Relaxed crystal structures

HfTe7S8O32 (P1), relaxed in HSE06:
{"group": "P1", "cell": {"a": 7.959, "b": 9.895, "c": 9.678, "alpha": 81.78, "beta": 84.66, "gamma": 83.5}, "sites": [["Hf", "1a", 0.7628, 0.8673, 0.6744], ["Te", "1a", 0.1124, 0.0222, 0.2177], ["Te", "1a", 0.9747, 0.1081, 0.8701], ["Te", "1a", 0.3737, 0.2703, 0.4843], ["Te", "1a", 0.2569, 0.3514, 0.1374], ["Te", "1a", 0.6201, 0.5367, 0.7293], ["Te", "1a", 0.4725, 0.615, 0.3967], ["Te", "1a", 0.8618, 0.7282, 1.0179], ["S", "1a", 0.6907, 0.0766, 0.3498], ["S", "1a", 0.0512, 0.71, 0.4519], ["S", "1a", 0.9246, 0.33, 0.5688], ["S", "1a", 0.3425, 0.9598, 0.6826], ["S", "1a", 0.1802, 0.5612, 0.8377], ["S", "1a", 0.5517, 0.1943, 0.9316], ["S", "1a", 0.4241, 0.8059, 0.0829], ["S", "1a", 0.8114, 0.4421, 0.2094], ["O", "1a", 0.7405, 0.9904, 0.4852], ["O", "1a", 0.0293, 0.8032, 0.3165], ["O", "1a", 0.6117, 0.2158, 0.4015], ["O", "1a", 0.9881, 0.7944, 0.5709], ["O", "1a", 0.2472, 0.6991, 0.4741], ["O", "1a", 0.8549, 0.122, 0.2765], ["O", "1a", 0.0218, 0.9786, 0.0603], ["O", "1a", 0.6497, 0.7089, 0.6209], ["O", "1a", 0.8927, 0.1961, 0.663], ["O", "1a", 0.3409, 0.0508, 0.5399], ["O", "1a", 0.8516, 0.4456, 0.6607], ["O", "1a", 0.2363, 0.0456, 0.7844], ["O", "1a", 0.5239, 0.9614, 0.7274], ["O", "1a", 0.1123, 0.3428, 0.5695], ["O", "1a", 0.281, 0.2295, 0.3243], ["O", "1a", 0.8899, 0.9566, 0.8187], ["O", "1a", 0.178, 0.4185, 0.9202], ["O", "1a", 0.5364, 0.2937, 0.8034], ["O", "1a", 0.0979, 0.6573, 0.9504], ["O", "1a", 0.4878, 0.2788, 0.059], ["O", "1a", 0.7439, 0.1774, 0.9622], ["O", "1a", 0.3596, 0.5999, 0.8285], ["O", "1a", 0.5095, 0.4924, 0.5795], ["O", "1a", 0.1573, 0.1981, 0.0968], ["O", "1a", 0.3827, 0.6778, 0.1801], ["O", "1a", 0.7928, 0.5403, 0.0641], ["O", "1a", 0.3482, 0.9282, 0.1652], ["O", "1a", 0.7331, 0.5355, 0.3144], ["O", "1a", 0.9984, 0.4336, 0.2283], ["O", "1a", 0.6126, 0.8156, 0.0969], ["O", "1a", 0.7753, 0.7199, 0.8499], ["O", "1a", 0.3888, 0.4561, 0.3568]]}

PbTe7S8O32 (P1), relaxed in HSE06:
{"group": "P1", "cell": {"a": 8.009, "b": 9.854, "c": 9.641, "alpha": 80.54, "beta": 84.27, "gamma": 82.88}, "sites": [["Pb", "1a", 0.7509, 0.8683, 0.6548], ["Te", "1a", 0.1212, 0.0205, 0.2266], ["Te", "1a", 0.9724, 0.1072, 0.8801], ["Te", "1a", 0.3673, 0.2687, 0.4876], ["Te", "1a", 0.2516, 0.3564, 0.1371], ["Te", "1a", 0.6169, 0.5269, 0.731], ["Te", "1a", 0.4838, 0.6089, 0.397], ["Te", "1a", 0.8643, 0.7499, 1.0007], ["S", "1a", 0.6855, 0.0828, 0.3347], ["S", "1a", 0.0512, 0.7228, 0.4575], ["S", "1a", 0.9171, 0.3174, 0.5721], ["S", "1a", 0.3423, 0.9592, 0.6901], ["S", "1a", 0.1774, 0.568, 0.8294], ["S", "1a", 0.5512, 0.1948, 0.9405], ["S", "1a", 0.4285, 0.8131, 0.0748], ["S", "1a", 0.8082, 0.4504, 0.2047], ["O", "1a", 0.6819, 0.9502, 0.4405], ["O", "1a", 0.0423, 0.8077, 0.3117], ["O", "1a", 0.6083, 0.2004, 0.4221], ["O", "1a", 1.0038, 0.831, 0.563], ["O", "1a", 0.2387, 0.6897, 0.4825], ["O", "1a", 0.865, 0.1163, 0.3099], ["O", "1a", 0.018, 0.9842, 0.0721], ["O", "1a", 0.6447, 0.6942, 0.6064], ["O", "1a", 0.893, 0.1779, 0.6653], ["O", "1a", 0.3221, 0.0512, 0.5475], ["O", "1a", 0.8475, 0.4265, 0.6715], ["O", "1a", 0.2352, 0.0355, 0.7982], ["O", "1a", 0.5231, 0.9817, 0.7294], ["O", "1a", 0.1038, 0.333, 0.5666], ["O", "1a", 0.2846, 0.2296, 0.3238], ["O", "1a", 0.8887, 0.9477, 0.8421], ["O", "1a", 0.1727, 0.4259, 0.9182], ["O", "1a", 0.5339, 0.2888, 0.8055], ["O", "1a", 0.1001, 0.6697, 0.9368], ["O", "1a", 0.4856, 0.288, 0.0594], ["O", "1a", 0.7432, 0.1821, 0.9695], ["O", "1a", 0.3587, 0.6013, 0.8163], ["O", "1a", 0.5163, 0.4787, 0.5779], ["O", "1a", 0.1576, 0.2021, 0.0978], ["O", "1a", 0.4009, 0.6798, 0.1708], ["O", "1a", 0.7935, 0.5517, 0.0636], ["O", "1a", 0.3499, 0.9308, 0.1651], ["O", "1a", 0.7282, 0.5415, 0.3165], ["O", "1a", 0.9919, 0.4363, 0.2318], ["O", "1a", 0.6139, 0.8334, 0.0798], ["O", "1a", 0.7738, 0.7186, 0.8397], ["O", "1a", 0.3938, 0.4544, 0.3544]]}

CTe8S7O32 (P1), relaxed in HSE06:
{"group": "P1", "cell": {"a": 8.154, "b": 9.642, "c": 9.711, "alpha": 79.78, "beta": 81.99, "gamma": 82.71}, "sites": [["Te", "1a", 0.7487, 0.8615, 0.6399], ["Te", "1a", 0.1125, 0.0095, 0.2325], ["Te", "1a", 0.9968, 0.1073, 0.8855], ["Te", "1a", 0.3819, 0.2559, 0.4725], ["Te", "1a", 0.2443, 0.3567, 0.1326], ["Te", "1a", 0.6244, 0.5132, 0.7242], ["Te", "1a", 0.494, 0.61, 0.3792], ["Te", "1a", 0.8712, 0.7597, 0.9814], ["C", "1a", 0.7143, 0.0821, 0.3625], ["S", "1a", 0.0515, 0.6993, 0.4417], ["S", "1a", 0.9419, 0.317, 0.5718], ["S", "1a", 0.3077, 0.9471, 0.6912], ["S", "1a", 0.1783, 0.565, 0.8212], ["S", "1a", 0.5529, 0.1987, 0.9344], ["S", "1a", 0.4242, 0.817, 0.0727], ["S", "1a", 0.8029, 0.4481, 0.1845], ["O", "1a", 0.6799, 0.9614, 0.4281], ["O", "1a", 0.0418, 0.792, 0.298], ["O", "1a", 0.609, 0.1956, 0.3747], ["O", "1a", 0.9795, 0.8074, 0.5478], ["O", "1a", 0.2311, 0.6813, 0.4688], ["O", "1a", 0.8462, 0.1047, 0.2822], ["O", "1a", 0.038, 0.9733, 0.0689], ["O", "1a", 0.6655, 0.7051, 0.5941], ["O", "1a", 0.9225, 0.176, 0.6686], ["O", "1a", 0.3061, 0.0377, 0.5464], ["O", "1a", 0.8581, 0.4304, 0.6695], ["O", "1a", 0.2275, 0.0554, 0.7955], ["O", "1a", 0.4843, 0.9306, 0.7269], ["O", "1a", 0.1211, 0.3444, 0.5635], ["O", "1a", 0.282, 0.2249, 0.3201], ["O", "1a", 0.9163, 0.9452, 0.8484], ["O", "1a", 0.1703, 0.4228, 0.9182], ["O", "1a", 0.552, 0.2967, 0.7926], ["O", "1a", 0.1021, 0.6755, 0.925], ["O", "1a", 0.4748, 0.3019, 0.0438], ["O", "1a", 0.7292, 0.1761, 0.9691], ["O", "1a", 0.3565, 0.5971, 0.8002], ["O", "1a", 0.5438, 0.4778, 0.564], ["O", "1a", 0.1597, 0.1948, 0.0998], ["O", "1a", 0.4181, 0.6727, 0.168], ["O", "1a", 0.7989, 0.5439, 0.0416], ["O", "1a", 0.3469, 0.9243, 0.1779], ["O", "1a", 0.7243, 0.5543, 0.2913], ["O", "1a", 0.9801, 0.4314, 0.2178], ["O", "1a", 0.6024, 0.8491, 0.0519], ["O", "1a", 0.7892, 0.7257, 0.8195], ["O", "1a", 0.4097, 0.4469, 0.3488]]}

TiTe3O8 (Ia-3), no spin, relaxed in HSE06:
{"group": "Ia-3", "cell": {"a": 11.122}, "sites": [["Ti", "8a", 0, 0, 0], ["Te", "24d", 0.2012, 0, 0.25], ["O", "48e", 0.4399, 0.1352, 0.4058], ["O", "16c", 0.1704, 0.1704, 0.1704]]}

Sn(SO3)2 (Pa-3), no spin, relaxed in HSE06:
{"group": "Pa-3", "cell": {"a": 8.027}, "sites": [["Sn", "4a", 0, 0, 0], ["S", "8c", 0.3589, 0.3589, 0.3589], ["O", "24d", 0.4131, 0.1765, 0.3381]]}

Pb(SO3)2 (Pa-3), no spin, relaxed in HSE06:
{"group": "Pa-3", "cell": {"a": 8.216}, "sites": [["Pb", "4a", 0, 0, 0], ["S", "8c", 0.3557, 0.3557, 0.3557], ["O", "24d", 0.4113, 0.1785, 0.3302]]}

Ti(SO3)2 (Pa-3), no spin, relaxed in HSE06:
{"group": "Pa-3", "cell": {"a": 7.916}, "sites": [["Ti", "4a", 0, 0, 0], ["S", "8c", 0.3656, 0.3656, 0.3656], ["O", "24d", 0.4177, 0.1797, 0.3547]]}

MnTe7S8O32 (P1), relaxed in HSE06:
{"group": "P1", "cell": {"a": 7.927, "b": 9.885, "c": 9.628, "alpha": 78.75, "beta": 83.41, "gamma": 82.4}, "sites": [["Mn", "1a", 0.7279, 0.8403, 0.6389], ["Te", "1a", 0.114, 0.0143, 0.2421], ["Te", "1a", 0.9903, 0.1101, 0.8897], ["Te", "1a", 0.3663, 0.2649, 0.4934], ["Te", "1a", 0.2348, 0.3594, 0.1425], ["Te", "1a", 0.6169, 0.517, 0.7394], ["Te", "1a", 0.4851, 0.6097, 0.3899], ["Te", "1a", 0.8631, 0.7706, 0.9755], ["S", "1a", 0.6914, 0.0668, 0.3386], ["S", "1a", 0.0388, 0.7147, 0.4564], ["S", "1a", 0.9338, 0.3197, 0.5741], ["S", "1a", 0.3422, 0.9471, 0.6907], ["S", "1a", 0.1829, 0.5654, 0.8194], ["S", "1a", 0.5666, 0.1971, 0.943], ["S", "1a", 0.4313, 0.8157, 0.0691], ["S", "1a", 0.8046, 0.4534, 0.1911], ["O", "1a", 0.6816, 0.9376, 0.4522], ["O", "1a", 0.0194, 0.813, 0.3132], ["O", "1a", 0.6096, 0.1907, 0.4073], ["O", "1a", 0.9575, 0.803, 0.5707], ["O", "1a", 0.227, 0.7045, 0.4786], ["O", "1a", 0.8782, 0.1007, 0.3236], ["O", "1a", 0.0165, 0.9863, 0.0813], ["O", "1a", 0.6395, 0.7, 0.6042], ["O", "1a", 0.9063, 0.1822, 0.6698], ["O", "1a", 0.3166, 0.0487, 0.5503], ["O", "1a", 0.8577, 0.4315, 0.6635], ["O", "1a", 0.2583, 0.0259, 0.8055], ["O", "1a", 0.5358, 0.9443, 0.7127], ["O", "1a", 0.125, 0.3354, 0.5805], ["O", "1a", 0.2668, 0.2366, 0.3341], ["O", "1a", 0.8996, 0.9565, 0.8503], ["O", "1a", 0.1581, 0.4293, 0.9194], ["O", "1a", 0.5459, 0.299, 0.8054], ["O", "1a", 0.1038, 0.6801, 0.904], ["O", "1a", 0.4863, 0.2742, 0.0621], ["O", "1a", 0.7607, 0.1952, 0.9693], ["O", "1a", 0.3731, 0.5853, 0.8238], ["O", "1a", 0.5234, 0.4828, 0.5795], ["O", "1a", 0.141, 0.2055, 0.1098], ["O", "1a", 0.4156, 0.6762, 0.1666], ["O", "1a", 0.7852, 0.5507, 0.0514], ["O", "1a", 0.3519, 0.9242, 0.1613], ["O", "1a", 0.7245, 0.5404, 0.3079], ["O", "1a", 0.9945, 0.4485, 0.2195], ["O", "1a", 0.6202, 0.8416, 0.0657], ["O", "1a", 0.7677, 0.7394, 0.8181], ["O", "1a", 0.3861, 0.4573, 0.3605]]}

TiTe7S8O32 (P1), relaxed in HSE06:
{"group": "P1", "cell": {"a": 8.044, "b": 10.008, "c": 9.755, "alpha": 77.86, "beta": 82.21, "gamma": 81.18}, "sites": [["Ti", "1a", 0.7227, 0.8273, 0.6446], ["Te", "1a", 0.1141, 0.0173, 0.2425], ["Te", "1a", 1.0035, 0.1065, 0.8893], ["Te", "1a", 0.3646, 0.2719, 0.4857], ["Te", "1a", 0.2339, 0.3585, 0.1399], ["Te", "1a", 0.6057, 0.4966, 0.7378], ["Te", "1a", 0.4812, 0.6087, 0.3899], ["Te", "1a", 0.8705, 0.7699, 0.9846], ["S", "1a", 0.6855, 0.073, 0.3386], ["S", "1a", 0.046, 0.7094, 0.4513], ["S", "1a", 0.9344, 0.3144, 0.5727], ["S", "1a", 0.3271, 0.9528, 0.6933], ["S", "1a", 0.1708, 0.5638, 0.8227], ["S", "1a", 0.5604, 0.1949, 0.9472], ["S", "1a", 0.4338, 0.8246, 0.0821], ["S", "1a", 0.8017, 0.4544, 0.188], ["O", "1a", 0.6983, 0.9585, 0.4672], ["O", "1a", 0.028, 0.8136, 0.3129], ["O", "1a", 0.6051, 0.2026, 0.399], ["O", "1a", 0.9597, 0.7876, 0.5676], ["O", "1a", 0.2331, 0.6981, 0.4749], ["O", "1a", 0.8649, 0.1116, 0.2964], ["O", "1a", 0.0407, 0.9837, 0.0791], ["O", "1a", 0.6402, 0.6889, 0.6127], ["O", "1a", 0.9284, 0.1748, 0.6682], ["O", "1a", 0.3111, 0.0518, 0.5534], ["O", "1a", 0.8462, 0.4195, 0.6668], ["O", "1a", 0.2476, 0.0422, 0.806], ["O", "1a", 0.5138, 0.9356, 0.7182], ["O", "1a", 0.1165, 0.3472, 0.5674], ["O", "1a", 0.2709, 0.239, 0.331], ["O", "1a", 0.9185, 0.9535, 0.8574], ["O", "1a", 0.1512, 0.4272, 0.9212], ["O", "1a", 0.5403, 0.2903, 0.8029], ["O", "1a", 0.1011, 0.6751, 0.9152], ["O", "1a", 0.479, 0.2875, 0.0543], ["O", "1a", 0.746, 0.1864, 0.9694], ["O", "1a", 0.3587, 0.5809, 0.8132], ["O", "1a", 0.5183, 0.4724, 0.5771], ["O", "1a", 0.1529, 0.2024, 0.1099], ["O", "1a", 0.4153, 0.6825, 0.1739], ["O", "1a", 0.7915, 0.5591, 0.0515], ["O", "1a", 0.356, 0.9261, 0.1823], ["O", "1a", 0.72, 0.5362, 0.306], ["O", "1a", 0.987, 0.4379, 0.2205], ["O", "1a", 0.6195, 0.8442, 0.0762], ["O", "1a", 0.7745, 0.753, 0.8275], ["O", "1a", 0.3853, 0.4596, 0.3576]]}

ZrTe7S8O32 (P1), relaxed in HSE06:
{"group": "P1", "cell": {"a": 7.96, "b": 9.883, "c": 9.697, "alpha": 81.68, "beta": 84.54, "gamma": 83.55}, "sites": [["Zr", "1a", 0.7624, 0.867, 0.6738], ["Te", "1a", 0.1128, 0.0225, 0.2183], ["Te", "1a", 0.9758, 0.1073, 0.8711], ["Te", "1a", 0.3734, 0.2704, 0.484], ["Te", "1a", 0.2573, 0.3523, 0.1376], ["Te", "1a", 0.6199, 0.5346, 0.7299], ["Te", "1a", 0.4743, 0.6151, 0.397], ["Te", "1a", 0.8628, 0.7302, 1.0162], ["S", "1a", 0.6906, 0.0768, 0.3479], ["S", "1a", 0.053, 0.7096, 0.451], ["S", "1a", 0.9254, 0.3276, 0.569], ["S", "1a", 0.3401, 0.9595, 0.6824], ["S", "1a", 0.1815, 0.5616, 0.8372], ["S", "1a", 0.5517, 0.1938, 0.9323], ["S", "1a", 0.4259, 0.8068, 0.0836], ["S", "1a", 0.8129, 0.4427, 0.2094], ["O", "1a", 0.7389, 0.9896, 0.483], ["O", "1a", 0.0308, 0.8025, 0.3156], ["O", "1a", 0.6115, 0.2156, 0.3999], ["O", "1a", 0.9885, 0.7941, 0.5695], ["O", "1a", 0.2487, 0.6999, 0.4734], ["O", "1a", 0.8558, 0.1222, 0.2757], ["O", "1a", 0.0236, 0.9786, 0.0609], ["O", "1a", 0.6505, 0.7075, 0.6216], ["O", "1a", 0.8946, 0.1931, 0.6631], ["O", "1a", 0.3377, 0.0505, 0.5399], ["O", "1a", 0.8518, 0.443, 0.6604], ["O", "1a", 0.2352, 0.0456, 0.7848], ["O", "1a", 0.5219, 0.9609, 0.7258], ["O", "1a", 0.1133, 0.3415, 0.5697], ["O", "1a", 0.2808, 0.2301, 0.3243], ["O", "1a", 0.8908, 0.9546, 0.8221], ["O", "1a", 0.1783, 0.4192, 0.9206], ["O", "1a", 0.5364, 0.2928, 0.8036], ["O", "1a", 0.0994, 0.659, 0.948], ["O", "1a", 0.4879, 0.2795, 0.0587], ["O", "1a", 0.7434, 0.1768, 0.9623], ["O", "1a", 0.3616, 0.5997, 0.8281], ["O", "1a", 0.5096, 0.4915, 0.58], ["O", "1a", 0.1576, 0.1987, 0.0974], ["O", "1a", 0.3859, 0.6779, 0.181], ["O", "1a", 0.7943, 0.5413, 0.0649], ["O", "1a", 0.3495, 0.9287, 0.166], ["O", "1a", 0.7341, 0.5351, 0.3151], ["O", "1a", 0.9999, 0.4347, 0.2283], ["O", "1a", 0.6143, 0.8174, 0.0965], ["O", "1a", 0.7747, 0.7191, 0.85], ["O", "1a", 0.389, 0.4566, 0.3574]]}

GeTe7S8O32 (P1), relaxed in HSE06:
{"group": "P1", "cell": {"a": 7.956, "b": 9.975, "c": 9.667, "alpha": 78.26, "beta": 83, "gamma": 81.83}, "sites": [["Ge", "1a", 0.7223, 0.8357, 0.635], ["Te", "1a", 0.1124, 0.0141, 0.2444], ["Te", "1a", 0.9869, 0.1128, 0.894], ["Te", "1a", 0.3668, 0.2629, 0.4912], ["Te", "1a", 0.2353, 0.357, 0.141], ["Te", "1a", 0.6139, 0.5167, 0.7318], ["Te", "1a", 0.4888, 0.6033, 0.3873], ["Te", "1a", 0.8636, 0.7741, 0.9735], ["S", "1a", 0.6913, 0.0649, 0.3342], ["S", "1a", 0.0329, 0.725, 0.4639], ["S", "1a", 0.9351, 0.3195, 0.5751], ["S", "1a", 0.3554, 0.9518, 0.6923], ["S", "1a", 0.1773, 0.5657, 0.8176], ["S", "1a", 0.5664, 0.1935, 0.9437], ["S", "1a", 0.4332, 0.8152, 0.069], ["S", "1a", 0.8055, 0.4544, 0.1889], ["O", "1a", 0.6756, 0.9341, 0.4446], ["O", "1a", 0.0166, 0.8179, 0.3174], ["O", "1a", 0.6072, 0.1867, 0.4036], ["O", "1a", 0.9495, 0.8252, 0.5724], ["O", "1a", 0.2163, 0.7112, 0.4884], ["O", "1a", 0.8777, 0.0966, 0.3278], ["O", "1a", 0.0143, 0.9888, 0.0848], ["O", "1a", 0.6357, 0.6933, 0.6022], ["O", "1a", 0.906, 0.1852, 0.6752], ["O", "1a", 0.3218, 0.0485, 0.5508], ["O", "1a", 0.8583, 0.4341, 0.6592], ["O", "1a", 0.2754, 0.0294, 0.8052], ["O", "1a", 0.5552, 0.9573, 0.7044], ["O", "1a", 0.1258, 0.3339, 0.5804], ["O", "1a", 0.2655, 0.2363, 0.3339], ["O", "1a", 0.9043, 0.9588, 0.8536], ["O", "1a", 0.1582, 0.43, 0.9191], ["O", "1a", 0.5437, 0.2911, 0.8064], ["O", "1a", 0.1028, 0.6793, 0.904], ["O", "1a", 0.4847, 0.2707, 0.062], ["O", "1a", 0.7622, 0.1973, 0.97], ["O", "1a", 0.3674, 0.5861, 0.812], ["O", "1a", 0.5269, 0.474, 0.575], ["O", "1a", 0.1391, 0.2063, 0.1105], ["O", "1a", 0.4232, 0.6743, 0.1636], ["O", "1a", 0.7846, 0.5531, 0.0515], ["O", "1a", 0.3497, 0.9192, 0.1633], ["O", "1a", 0.7245, 0.5405, 0.3087], ["O", "1a", 0.9929, 0.4484, 0.2185], ["O", "1a", 0.6205, 0.8437, 0.0647], ["O", "1a", 0.7686, 0.7454, 0.8168], ["O", "1a", 0.3866, 0.4556, 0.3573]]}

SnTe7S8O32 (P1), relaxed in HSE06:
{"group": "P1", "cell": {"a": 7.959, "b": 9.858, "c": 9.562, "alpha": 81.56, "beta": 84.94, "gamma": 83.24}, "sites": [["Sn", "1a", 0.7599, 0.8643, 0.6685], ["Te", "1a", 0.1162, 0.022, 0.2189], ["Te", "1a", 0.9686, 0.1063, 0.8679], ["Te", "1a", 0.3744, 0.2662, 0.4879], ["Te", "1a", 0.256, 0.3529, 0.137], ["Te", "1a", 0.6207, 0.5368, 0.7289], ["Te", "1a", 0.4721, 0.6131, 0.395], ["Te", "1a", 0.8611, 0.7343, 1.0107], ["S", "1a", 0.6933, 0.0779, 0.3447], ["S", "1a", 0.0455, 0.7173, 0.4589], ["S", "1a", 0.9193, 0.3251, 0.5684], ["S", "1a", 0.355, 0.9544, 0.6842], ["S", "1a", 0.1802, 0.5644, 0.8319], ["S", "1a", 0.5517, 0.1938, 0.9331], ["S", "1a", 0.4238, 0.8051, 0.0733], ["S", "1a", 0.8111, 0.446, 0.2086], ["O", "1a", 0.7121, 0.9624, 0.4672], ["O", "1a", 0.0292, 0.8064, 0.3179], ["O", "1a", 0.6147, 0.208, 0.4162], ["O", "1a", 0.9966, 0.8139, 0.5753], ["O", "1a", 0.2395, 0.6918, 0.4801], ["O", "1a", 0.8683, 0.1215, 0.3013], ["O", "1a", 0.0119, 0.9822, 0.0639], ["O", "1a", 0.6496, 0.7051, 0.6097], ["O", "1a", 0.8829, 0.1884, 0.6596], ["O", "1a", 0.3437, 0.0494, 0.5412], ["O", "1a", 0.8508, 0.4372, 0.6668], ["O", "1a", 0.2429, 0.0296, 0.7898], ["O", "1a", 0.5359, 0.9693, 0.7315], ["O", "1a", 0.1076, 0.3314, 0.5716], ["O", "1a", 0.2858, 0.2267, 0.3231], ["O", "1a", 0.8828, 0.9505, 0.8223], ["O", "1a", 0.1789, 0.4212, 0.9157], ["O", "1a", 0.533, 0.2916, 0.8023], ["O", "1a", 0.098, 0.6613, 0.9447], ["O", "1a", 0.4892, 0.28, 0.0599], ["O", "1a", 0.7471, 0.181, 0.9623], ["O", "1a", 0.3598, 0.6029, 0.823], ["O", "1a", 0.5125, 0.4887, 0.5772], ["O", "1a", 0.1554, 0.2003, 0.0947], ["O", "1a", 0.3835, 0.6765, 0.1711], ["O", "1a", 0.7944, 0.5433, 0.0615], ["O", "1a", 0.3474, 0.9277, 0.1564], ["O", "1a", 0.7304, 0.5407, 0.314], ["O", "1a", 0.9972, 0.4368, 0.2314], ["O", "1a", 0.6121, 0.8162, 0.0889], ["O", "1a", 0.7744, 0.7161, 0.8416], ["O", "1a", 0.3906, 0.4536, 0.3537]]}

SiTe8S7O32 (P1), relaxed in HSE06:
{"group": "P1", "cell": {"a": 8.285, "b": 9.739, "c": 9.662, "alpha": 81.14, "beta": 82.13, "gamma": 83.38}, "sites": [["Te", "1a", 0.7487, 0.8615, 0.6399], ["Te", "1a", 0.1212, 0.0348, 0.2201], ["Te", "1a", 0.9992, 0.1139, 0.8804], ["Te", "1a", 0.364, 0.2847, 0.4663], ["Te", "1a", 0.2399, 0.3783, 0.1214], ["Te", "1a", 0.6177, 0.5178, 0.725], ["Te", "1a", 0.4937, 0.6262, 0.3802], ["Te", "1a", 0.8743, 0.7697, 0.9802], ["Si", "1a", 0.7152, 0.0902, 0.3489], ["S", "1a", 0.0528, 0.7221, 0.4325], ["S", "1a", 0.932, 0.3256, 0.57], ["S", "1a", 0.2995, 0.9707, 0.6737], ["S", "1a", 0.1774, 0.5768, 0.8147], ["S", "1a", 0.541, 0.213, 0.9317], ["S", "1a", 0.4425, 0.8329, 0.0721], ["S", "1a", 0.7982, 0.4653, 0.1849], ["O", "1a", 0.6918, 0.9432, 0.4339], ["O", "1a", 0.0354, 0.8205, 0.2965], ["O", "1a", 0.5818, 0.2155, 0.3701], ["O", "1a", 0.9745, 0.8181, 0.5532], ["O", "1a", 0.2278, 0.7124, 0.4596], ["O", "1a", 0.8784, 0.122, 0.2546], ["O", "1a", 0.0625, 0.9839, 0.0549], ["O", "1a", 0.6652, 0.7038, 0.5986], ["O", "1a", 0.9205, 0.1853, 0.6628], ["O", "1a", 0.2988, 0.0648, 0.5326], ["O", "1a", 0.847, 0.4351, 0.6711], ["O", "1a", 0.2189, 0.0795, 0.7838], ["O", "1a", 0.4693, 0.9513, 0.7114], ["O", "1a", 0.1062, 0.3607, 0.5594], ["O", "1a", 0.2683, 0.2527, 0.3113], ["O", "1a", 0.9175, 0.9531, 0.8448], ["O", "1a", 0.1682, 0.4357, 0.9092], ["O", "1a", 0.5449, 0.3057, 0.7883], ["O", "1a", 0.102, 0.6836, 0.9215], ["O", "1a", 0.465, 0.325, 0.0383], ["O", "1a", 0.7099, 0.1864, 0.97], ["O", "1a", 0.3531, 0.6079, 0.7954], ["O", "1a", 0.5384, 0.4859, 0.5616], ["O", "1a", 0.1607, 0.2143, 0.0876], ["O", "1a", 0.4313, 0.6924, 0.1693], ["O", "1a", 0.7927, 0.5609, 0.0447], ["O", "1a", 0.363, 0.9431, 0.1685], ["O", "1a", 0.7192, 0.5682, 0.297], ["O", "1a", 0.9716, 0.4488, 0.2168], ["O", "1a", 0.6208, 0.8621, 0.0575], ["O", "1a", 0.7927, 0.7299, 0.8208], ["O", "1a", 0.3975, 0.4713, 0.3446]]}
